Relaxed point defects in CoSi2 (Fm-3m)

Each is one defect in a periodic cell, named by the atoms that it adds and removes. Nearby atoms may have rearranged, and its site needn't be the most stable one. Unless it was free, the lattice is the bulk crystal's, which may come from another functional.

One interstitial Li atom (Co27LiSi54), relaxed in r2SCAN with the lattice free:
82
Lattice="-7.9828 0 7.9828 0 -7.9828 7.9828 15.9656 15.9656 -15.9656" pbc="T T T"
Si 14.639 14.636 -14.635
Si 14.639 11.977 -11.976
Si 11.979 14.636 -11.976
Co 13.306 13.304 -10.647
Si 14.587 9.361 -9.267
Si 11.976 11.973 -9.318
Si 9.364 14.584 -9.267
Si 9.313 9.31 -6.66
Si 11.976 9.311 -6.656
Si 9.314 11.973 -6.656
Co 7.984 7.982 -5.303
Co 13.306 7.982 -5.325
Co 7.984 13.304 -5.325
Si 6.604 6.602 -4.045
Si 9.364 6.602 -4.045
Si 6.604 9.361 -4.045
Si 9.364 9.361 -4.045
Co 7.984 5.343 -2.665
Co 5.346 7.982 -2.665
Li 7.984 7.982 -2.665
Co 10.623 7.982 -2.665
Co 7.984 10.62 -2.665
Si 1.382 1.379 -1.285
Si 3.993 3.99 -1.335
Si 6.656 3.986 -1.336
Si 9.313 3.986 -1.336
Si 6.604 6.602 -1.285
Si 3.989 6.653 -1.336
Si 3.989 9.31 -1.336
Co 2.673 2.67 0.007
Co 7.984 2.659 -0.004
Co 5.313 5.31 0.007
Co 2.662 7.982 -0.004
Co 7.984 7.982 -0.026
Si 1.33 -1.33 1.331
Si -1.327 1.327 1.331
Si 1.33 1.327 1.331
Si 3.993 1.328 1.327
Si 6.656 1.327 1.323
Si 1.331 3.99 1.327
Si 3.993 3.99 1.327
Si 6.655 3.99 1.327
Si 1.33 6.653 1.323
Si 3.993 6.652 1.327
Co 5.313 2.67 2.647
Co 2.673 5.31 2.647
Co 2.662 -0.001 2.658
Co 0.002 2.659 2.658
Si 1.33 -3.989 3.99
Si -1.327 -1.33 3.989
Si 1.33 -1.33 3.989
Si 3.989 -1.33 3.99
Si -3.986 1.327 3.99
Si -1.327 1.327 3.989
Si 1.33 1.327 3.989
Si 3.989 1.327 3.99
Si -1.327 3.986 3.99
Si 1.33 3.986 3.99
Si 3.993 3.99 3.989
Co 2.662 -2.662 5.318
Co 0.002 -0.001 5.318
Co -2.659 2.659 5.318
Co 2.662 2.659 5.318
Si -1.327 -3.989 6.647
Si 1.33 -3.989 6.647
Si -3.986 -1.33 6.647
Si -1.327 -1.33 6.647
Si 1.33 -1.33 6.647
Si -3.986 1.327 6.647
Si -1.327 1.327 6.647
Si 1.33 1.327 6.647
Co -2.67 -5.313 7.99
Co -5.31 -2.673 7.99
Co 0.002 -2.662 7.979
Co -2.659 -0.001 7.979
Si -3.99 -3.993 9.31
Si -1.328 -3.993 9.31
Si -3.99 -1.331 9.31
Si -1.327 -1.33 9.306
Co -5.31 -5.313 10.63
Co -2.67 -2.673 10.63
Si -3.99 -3.993 11.972
